Relaxed crystal structures

Ba8Sr7TcO2(O2)15 (P1), relaxed in r2SCAN:
{"group": "P1", "cell": {"a": 10.084, "b": 9.84, "c": 10.268, "alpha": 82.2, "beta": 116.04, "gamma": 64.75}, "sites": [["Ba", "1a", 0, 0, 0], ["Ba", "1a", 0.4897, 0.0031, 0.4856], ["Ba", "1a", 0.7405, 0.4952, 0.747], ["Ba", "1a", 0.2404, 0.5095, 0.246], ["Ba", "1a", 0.2455, 0.0007, 0.7563], ["Ba", "1a", 0.7389, 0.0003, 0.2363], ["Ba", "1a", 0.0217, 0.4977, 0.5225], ["Ba", "1a", 0.4591, 0.4923, -0.0408], ["Tc", "1a", 0.2334, 0.2607, 0.9965], ["Sr", "1a", 0.761, 0.2335, 0.4917], ["Sr", "1a", -0.0279, 0.7558, 0.7281], ["Sr", "1a", 0.5233, 0.7346, 0.2613], ["Sr", "1a", 0.4874, 0.2657, 0.7008], ["Sr", "1a", -0.0147, 0.2659, 0.2696], ["Sr", "1a", 0.2478, 0.7534, 0.5178], ["Sr", "1a", 0.7275, 0.7413, -0.0134], ["O", "1a", 0.3029, 0.0443, 0.1739], ["O", "1a", 0.1813, 0.4318, 0.842], ["O", "1a", 0.0576, 0.2106, 0.8538], ["O", "1a", 0.4214, 0.2969, 0.1444], ["O", "1a", 0.7477, 0.0548, 0.6839], ["O", "1a", 0.7439, 0.4413, 0.3127], ["O", "1a", 0.5214, 0.2053, 0.3152], ["O", "1a", 0.9654, 0.2905, 0.6808], ["O", "1a", 1.036, 0.4714, 0.9796], ["O", "1a", -0.0029, 0.9427, 0.5567], ["O", "1a", 0.7427, 0.6938, 0.5514], ["O", "1a", 0.1979, 0.7974, 0.9071], ["O", "1a", 0.4553, 0.5995, 0.4397], ["O", "1a", 0.5159, 0.9214, 0.0464], ["O", "1a", 0.2829, 0.7017, 0.0764], ["O", "1a", 0.7517, 0.8041, 0.4475], ["O", "1a", 0.4226, 0.1013, 0.9639], ["O", "1a", 0.5351, 0.4235, 0.5293], ["O", "1a", 0.2571, 0.1919, 0.5609], ["O", "1a", 0.7105, 0.2874, 0.9132], ["O", "1a", 0.9995, 0.0497, 0.443], ["O", "1a", -0.0469, 0.458, 0.0632], ["O", "1a", 0.7774, 0.2047, 0.0801], ["O", "1a", 0.2393, 0.3061, 0.4356], ["O", "1a", 0.2828, 0.5285, 0.666], ["O", "1a", 0.2101, 1.0334, 0.2517], ["O", "1a", 0.0219, 0.7161, 0.3143], ["O", "1a", 0.4977, 0.809, 0.7008], ["O", "1a", 0.7441, 0.5576, 0.205], ["O", "1a", 0.7555, 0.9342, 0.7964], ["O", "1a", 0.492, 0.6945, 0.8041], ["O", "1a", 0.9413, 0.8066, 0.1443]]}

Ba8Sr7WO4(O2)14 (P1), relaxed in r2SCAN:
{"group": "P1", "cell": {"a": 9.967, "b": 9.992, "c": 10.349, "alpha": 84.14, "beta": 114.1, "gamma": 62.34}, "sites": [["Ba", "1a", 0, 0, 0], ["Ba", "1a", 0.5226, 0.0026, 0.512], ["Ba", "1a", 0.7955, 0.4734, 0.7464], ["Ba", "1a", 0.2521, 0.5151, 0.2425], ["Ba", "1a", 0.2129, 0.0442, 0.7267], ["Ba", "1a", 0.7866, -0.0034, 0.2613], ["Ba", "1a", 0.0031, 0.5097, 0.494], ["Ba", "1a", 0.4997, 0.5225, -0.0238], ["W", "1a", 0.2918, 0.2367, 0.9942], ["Sr", "1a", 0.7353, 0.2999, 0.4432], ["Sr", "1a", 0.0041, 0.778, 0.7103], ["Sr", "1a", 0.5106, 0.7577, 0.27], ["Sr", "1a", 0.4636, 0.3112, 0.7019], ["Sr", "1a", 0.0383, 0.2411, 0.2669], ["Sr", "1a", 0.2911, 0.7477, 0.5277], ["Sr", "1a", 0.735, 0.7574, -0.0316], ["O", "1a", 0.2572, 0.0399, 0.2132], ["O", "1a", 0.2664, 0.339, 0.8289], ["O", "1a", 0.1359, 0.1847, 0.9339], ["O", "1a", 0.4605, 0.2826, 0.1415], ["O", "1a", 0.7568, 0.0553, 0.7108], ["O", "1a", 0.7516, 0.4742, 0.2702], ["O", "1a", 0.5207, 0.2144, 0.3018], ["O", "1a", 0.9432, 0.3221, 0.6183], ["O", "1a", 1.1066, 0.4483, 0.9854], ["O", "1a", -0.0338, 1.0013, 0.541], ["O", "1a", 0.7839, 0.7013, 0.5756], ["O", "1a", 0.2245, 0.8112, 0.9205], ["O", "1a", 0.4983, 0.5726, 0.4365], ["O", "1a", 0.4854, 1.0032, 0.1282], ["O", "1a", 0.2942, 0.7094, 0.0771], ["O", "1a", 0.7584, 0.8095, 0.4459], ["O", "1a", 0.4933, 0.0357, 0.9897], ["O", "1a", 0.5313, 0.4369, 0.5446], ["O", "1a", 0.2708, 0.2086, 0.5574], ["O", "1a", 0.7169, 0.2917, 0.915], ["O", "1a", 1.0228, 0.0515, 0.444], ["O", "1a", -0.0052, 0.4586, 0.0484], ["O", "1a", 0.797, 0.2201, 0.0819], ["O", "1a", 0.2545, 0.3152, 0.4334], ["O", "1a", 0.248, 0.5875, 0.6767], ["O", "1a", 0.2799, 0.9427, 0.3477], ["O", "1a", 0.0576, 0.718, 0.3253], ["O", "1a", 0.5077, 0.8239, 0.7019], ["O", "1a", 0.7165, 0.6157, 0.1669], ["O", "1a", 0.7888, 0.9134, 0.8137], ["O", "1a", 0.5212, 0.6951, 0.8], ["O", "1a", 0.9584, 0.7951, 0.1563]]}

Ba8Sr7Rh(O2)16 (P1), relaxed in r2SCAN:
{"group": "P1", "cell": {"a": 9.947, "b": 9.954, "c": 10.086, "alpha": 81.99, "beta": 114.59, "gamma": 64.09}, "sites": [["Ba", "1a", 0, 0, 0], ["Ba", "1a", 0.5071, 0.0042, 0.4998], ["Ba", "1a", 0.7606, 0.5001, 0.7483], ["Ba", "1a", 0.2476, 0.497, 0.2528], ["Ba", "1a", 0.2527, 0.0118, 0.7548], ["Ba", "1a", 0.744, -0.0051, 0.2467], ["Ba", "1a", -0.0015, 0.5005, 0.4956], ["Ba", "1a", 0.5098, 0.5017, 0.008], ["Rh", "1a", 0.2555, 0.2666, 0.9861], ["Sr", "1a", 0.7551, 0.2452, 0.496], ["Sr", "1a", 0.0332, 0.7359, 0.769], ["Sr", "1a", 0.4713, 0.7648, 0.2355], ["Sr", "1a", 0.5062, 0.2703, 0.7628], ["Sr", "1a", 0.0015, 0.2419, 0.2297], ["Sr", "1a", 0.2563, 0.7644, 0.5144], ["Sr", "1a", 0.7354, 0.7511, -0.0191], ["O", "1a", 0.2439, 0.0564, 0.1899], ["O", "1a", 0.2695, 0.454, 0.8195], ["O", "1a", 0.0714, 0.2175, 0.854], ["O", "1a", 0.4439, 0.2996, 0.1418], ["O", "1a", 0.7365, 0.0762, 0.7041], ["O", "1a", 0.7163, 0.4745, 0.3013], ["O", "1a", 0.5226, 0.2091, 0.3114], ["O", "1a", 0.9727, 0.2937, 0.6778], ["O", "1a", 1.0614, 0.4831, 0.963], ["O", "1a", -0.0061, 0.9573, 0.5622], ["O", "1a", 0.7994, 0.7065, 0.5875], ["O", "1a", 0.2491, 0.8076, 0.9447], ["O", "1a", 0.4761, 0.5801, 0.4517], ["O", "1a", 0.526, 0.9165, 0.0524], ["O", "1a", 0.2494, 0.6948, 0.0565], ["O", "1a", 0.709, 0.7926, 0.4145], ["O", "1a", 0.4503, 0.0911, 0.9658], ["O", "1a", 0.5323, 0.4206, 0.5571], ["O", "1a", 0.3008, 0.2063, 0.5936], ["O", "1a", 0.7542, 0.3062, 0.9454], ["O", "1a", 0.9996, 0.0589, 0.444], ["O", "1a", -0.0262, 0.4733, 0.0495], ["O", "1a", 0.7518, 0.1941, 0.0554], ["O", "1a", 0.2147, 0.2889, 0.4207], ["O", "1a", 0.2458, 0.5585, 0.6773], ["O", "1a", 0.2495, 0.9424, 0.3092], ["O", "1a", 0.0407, 0.7092, 0.3341], ["O", "1a", 0.5045, 0.8121, 0.6977], ["O", "1a", 0.7741, 0.5264, 0.2004], ["O", "1a", 0.781, 0.9229, 0.81], ["O", "1a", 0.496, 0.6982, 0.7988], ["O", "1a", 0.9569, 0.7957, 0.1616]]}

Ba7Sr8TaO4(O2)14 (P1), relaxed in r2SCAN:
{"group": "P1", "cell": {"a": 9.999, "b": 9.94, "c": 10.239, "alpha": 82.31, "beta": 112.16, "gamma": 61.28}, "sites": [["Ta", "1a", 0.0227, 0.0506, 0.9676], ["Ba", "1a", 0.4867, 0.0036, 0.4833], ["Ba", "1a", 0.7871, 0.4905, 0.7254], ["Ba", "1a", 0.2438, 0.5019, 0.2574], ["Ba", "1a", 0.224, 0.0585, 0.7291], ["Ba", "1a", 0.7586, -0.0123, 0.2532], ["Ba", "1a", 0.0206, 0.5196, 0.5016], ["Ba", "1a", 0.48, 0.5165, -0.0274], ["Sr", "1a", 0.2765, 0.2601, 0.0217], ["Sr", "1a", 0.7477, 0.2618, 0.4766], ["Sr", "1a", -0.0227, 0.788, 0.7708], ["Sr", "1a", 0.4944, 0.7372, 0.2451], ["Sr", "1a", 0.5624, 0.2099, 0.7683], ["Sr", "1a", -0.0141, 0.2478, 0.2418], ["Sr", "1a", 0.2746, 0.7424, 0.5255], ["Sr", "1a", 0.7327, 0.7381, -0.0151], ["O", "1a", 0.2147, 0.0315, 0.1773], ["O", "1a", 0.22, 0.5014, 0.8069], ["O", "1a", 0.0839, 0.1814, 0.9001], ["O", "1a", 0.5019, 0.3117, 0.1924], ["O", "1a", 0.8634, 0.0782, 0.7803], ["O", "1a", 0.6974, 0.4392, 0.2422], ["O", "1a", 0.5004, 0.1982, 0.2994], ["O", "1a", 0.9326, 0.3423, 0.5892], ["O", "1a", 1.0154, 0.5517, 0.9525], ["O", "1a", 0.0013, 0.9423, 0.5655], ["O", "1a", 0.7964, 0.7334, 0.572], ["O", "1a", 0.2331, 0.8353, 0.9689], ["O", "1a", 0.4942, 0.5585, 0.4425], ["O", "1a", 0.505, 0.9551, 0.0449], ["O", "1a", 0.1652, 0.792, 0.0631], ["O", "1a", 0.6982, 0.793, 0.4032], ["O", "1a", 0.4909, 0.0896, 0.9429], ["O", "1a", 0.5219, 0.4285, 0.5609], ["O", "1a", 0.3079, 0.2216, 0.5757], ["O", "1a", 0.8078, 0.259, 0.9683], ["O", "1a", 1.0093, 0.0415, 0.4495], ["O", "1a", 0.0057, 0.4437, 0.0587], ["O", "1a", 0.8644, 0.0936, 0.0645], ["O", "1a", 0.1967, 0.2944, 0.4068], ["O", "1a", 0.3131, 0.4969, 0.721], ["O", "1a", 0.2654, 0.9341, 0.3303], ["O", "1a", 0.0659, 0.7252, 0.3395], ["O", "1a", 0.4987, 0.8075, 0.6879], ["O", "1a", 0.7291, 0.5556, 0.1784], ["O", "1a", 0.7014, 0.9266, 0.7741], ["O", "1a", 0.4978, 0.7006, 0.7967], ["O", "1a", 0.9377, 0.7161, 0.2201]]}

Ba8Sr7RuO2(O2)15 (P1), relaxed in r2SCAN:
{"group": "P1", "cell": {"a": 9.836, "b": 10.065, "c": 10.054, "alpha": 82.09, "beta": 114.28, "gamma": 64.61}, "sites": [["Ba", "1a", 0, 0, 0], ["Ba", "1a", 0.4902, 0.0055, 0.4863], ["Ba", "1a", 0.7587, 0.4893, 0.7595], ["Ba", "1a", 0.2376, 0.5034, 0.2382], ["Ba", "1a", 0.2439, -0.0046, 0.7501], ["Ba", "1a", 0.7521, -0.0028, 0.2451], ["Ba", "1a", 0.0173, 0.4978, 0.5212], ["Ba", "1a", 0.4591, 0.4983, -0.0325], ["Ru", "1a", 0.2563, 0.2397, 0.9968], ["Sr", "1a", 0.7283, 0.2674, 0.4942], ["Sr", "1a", -0.0304, 0.7818, 0.7046], ["Sr", "1a", 0.536, 0.7174, 0.2723], ["Sr", "1a", 0.4821, 0.2491, 0.7266], ["Sr", "1a", -0.0017, 0.2619, 0.2624], ["Sr", "1a", 0.2702, 0.7285, 0.5233], ["Sr", "1a", 0.7272, 0.7446, -0.0143], ["O", "1a", 0.2213, 0.1385, 0.1742], ["O", "1a", 0.28, 0.3304, 0.8426], ["O", "1a", 0.072, 0.1988, 0.856], ["O", "1a", 0.4297, 0.2889, 0.1438], ["O", "1a", 0.7407, 0.0624, 0.6857], ["O", "1a", 0.7541, 0.4306, 0.3136], ["O", "1a", 0.5255, 0.2054, 0.3149], ["O", "1a", 0.9689, 0.2882, 0.6834], ["O", "1a", 1.0628, 0.4645, 0.9625], ["O", "1a", -0.0414, 0.9996, 0.5341], ["O", "1a", 0.753, 0.6965, 0.5624], ["O", "1a", 0.2005, 0.7957, 0.9143], ["O", "1a", 0.4921, 0.5591, 0.4451], ["O", "1a", 0.5238, 0.8883, 0.0673], ["O", "1a", 0.2869, 0.6997, 0.083], ["O", "1a", 0.7445, 0.8032, 0.4386], ["O", "1a", 0.4543, 0.054, 0.9835], ["O", "1a", 0.5013, 0.4402, 0.558], ["O", "1a", 0.2459, 0.1918, 0.5516], ["O", "1a", 0.7056, 0.2905, 0.9092], ["O", "1a", 1.0389, 0.0171, 0.4406], ["O", "1a", -0.0326, 0.473, 0.0461], ["O", "1a", 0.7811, 0.207, 0.0791], ["O", "1a", 0.2511, 0.3058, 0.4477], ["O", "1a", 0.2019, 0.6041, 0.674], ["O", "1a", 0.2835, 0.9684, 0.2452], ["O", "1a", 0.0298, 0.7089, 0.3174], ["O", "1a", 0.5092, 0.7972, 0.701], ["O", "1a", 0.761, 0.5389, 0.2043], ["O", "1a", 0.7307, 0.9592, 0.7977], ["O", "1a", 0.4974, 0.6898, 0.8055], ["O", "1a", 0.9518, 0.7975, 0.1476]]}

Ba8Sr7MoO4(O2)14 (P1), relaxed in r2SCAN:
{"group": "P1", "cell": {"a": 10.131, "b": 9.89, "c": 10.413, "alpha": 82.77, "beta": 117.51, "gamma": 65.64}, "sites": [["Ba", "1a", 0, 0, 0], ["Ba", "1a", 0.4888, -0.01, 0.4807], ["Ba", "1a", 0.7834, 0.4659, 0.714], ["Ba", "1a", 0.2358, 0.5152, 0.244], ["Ba", "1a", 0.1962, 0.0522, 0.7229], ["Ba", "1a", 0.7567, -0.0085, 0.2317], ["Ba", "1a", 0.0215, 0.5102, 0.4992], ["Ba", "1a", 0.458, 0.5297, -0.0846], ["Mo", "1a", 0.2561, 0.2871, 0.9829], ["Sr", "1a", 0.7326, 0.28, 0.4228], ["Sr", "1a", -0.0146, 0.7819, 0.739], ["Sr", "1a", 0.5002, 0.7337, 0.2081], ["Sr", "1a", 0.5122, 0.2643, 0.7076], ["Sr", "1a", -0.0403, 0.2843, 0.214], ["Sr", "1a", 0.2661, 0.7648, 0.486], ["Sr", "1a", 0.7131, 0.7587, -0.0539], ["O", "1a", 0.1755, 0.0224, 0.2759], ["O", "1a", 0.1971, 0.4425, 0.8259], ["O", "1a", 0.138, 0.1917, 0.9502], ["O", "1a", 0.4624, 0.3087, 0.1586], ["O", "1a", 0.7495, 0.0502, 0.6843], ["O", "1a", 0.7013, 0.4638, 0.2201], ["O", "1a", 0.4101, 0.2066, 0.2142], ["O", "1a", 0.9346, 0.3279, 0.5942], ["O", "1a", 1.0586, 0.4858, 0.9632], ["O", "1a", -0.0563, 0.9844, 0.5259], ["O", "1a", 0.7841, 0.7108, 0.5602], ["O", "1a", 0.2348, 0.8206, 0.9239], ["O", "1a", 0.4954, 0.5525, 0.424], ["O", "1a", 0.4989, 0.9548, 0.0181], ["O", "1a", 0.235, 0.6962, 0.0203], ["O", "1a", 0.7094, 0.8048, 0.3951], ["O", "1a", 0.4276, 0.1264, 0.9541], ["O", "1a", 0.5532, 0.3884, 0.518], ["O", "1a", 0.2857, 0.192, 0.5702], ["O", "1a", 0.7554, 0.3111, 0.9285], ["O", "1a", 0.9969, 0.0445, 0.4308], ["O", "1a", -0.0272, 0.4739, 0.0385], ["O", "1a", 0.7183, 0.2105, 0.0086], ["O", "1a", 0.2302, 0.2974, 0.4173], ["O", "1a", 0.3027, 0.5338, 0.6447], ["O", "1a", 0.3046, 0.8831, 0.2765], ["O", "1a", 0.0293, 0.7193, 0.3045], ["O", "1a", 0.5476, 0.743, 0.6867], ["O", "1a", 0.7267, 0.5784, 0.1446], ["O", "1a", 0.7527, 0.9332, 0.7925], ["O", "1a", 0.4352, 0.7838, 0.7471], ["O", "1a", 0.9387, 0.8069, 0.1336]]}

Ba8Sr7ZrO4(O2)14 (P1), relaxed in r2SCAN:
{"group": "P1", "cell": {"a": 9.986, "b": 9.927, "c": 10.1, "alpha": 81.23, "beta": 113.39, "gamma": 63.79}, "sites": [["Ba", "1a", 0, 0, 0], ["Ba", "1a", 0.4963, -0.0048, 0.4994], ["Ba", "1a", 0.7263, 0.4978, 0.7401], ["Ba", "1a", 0.2645, 0.5027, 0.2573], ["Ba", "1a", 0.2638, -0.0061, 0.7686], ["Ba", "1a", 0.7377, 0.0062, 0.234], ["Ba", "1a", -0.0016, 0.4863, 0.5075], ["Ba", "1a", 0.5016, 0.5024, 0.0003], ["Zr", "1a", 0.2325, 0.2587, 1.0026], ["Sr", "1a", 0.7599, 0.236, 0.4949], ["Sr", "1a", -0.0248, 0.761, 0.7199], ["Sr", "1a", 0.4977, 0.7642, 0.2724], ["Sr", "1a", 0.4714, 0.2484, 0.7354], ["Sr", "1a", 0.0411, 0.2211, 0.2688], ["Sr", "1a", 0.2137, 0.7568, 0.488], ["Sr", "1a", 0.7914, 0.7222, 0.0213], ["O", "1a", 0.271, 0.0882, 0.1782], ["O", "1a", 0.2563, 0.3268, 0.8199], ["O", "1a", 0.0462, 0.2125, 0.8558], ["O", "1a", 0.4323, 0.2962, 0.1446], ["O", "1a", 0.741, 0.055, 0.6861], ["O", "1a", 0.7236, 0.4726, 0.3028], ["O", "1a", 0.5271, 0.2098, 0.3169], ["O", "1a", 0.959, 0.2793, 0.6845], ["O", "1a", 1.0312, 0.522, 0.926], ["O", "1a", 0.0016, 0.9466, 0.5553], ["O", "1a", 0.7485, 0.693, 0.5598], ["O", "1a", 0.1965, 0.7945, 0.9076], ["O", "1a", 0.5282, 0.5177, 0.4494], ["O", "1a", 0.4532, 1.0077, 0.0461], ["O", "1a", 0.2957, 0.7154, 0.0814], ["O", "1a", 0.7464, 0.8026, 0.4414], ["O", "1a", 0.5502, -0.0048, 0.963], ["O", "1a", 0.4609, 0.4764, 0.5467], ["O", "1a", 0.246, 0.1843, 0.5486], ["O", "1a", 0.6968, 0.2852, 0.9111], ["O", "1a", 0.9759, 0.0665, 0.426], ["O", "1a", 0.0345, 0.4292, 0.0582], ["O", "1a", 0.7955, 0.2096, 0.0852], ["O", "1a", 0.252, 0.3008, 0.4453], ["O", "1a", 0.2293, 0.5625, 0.6952], ["O", "1a", 0.2617, 0.9157, 0.3289], ["O", "1a", -0.0104, 0.6928, 0.2975], ["O", "1a", 0.449, 0.7854, 0.6731], ["O", "1a", 0.7865, 0.5139, 0.2013], ["O", "1a", 0.7537, 0.9313, 0.8025], ["O", "1a", 0.5538, 0.7001, 0.8473], ["O", "1a", 0.9971, 0.802, 0.1886]]}
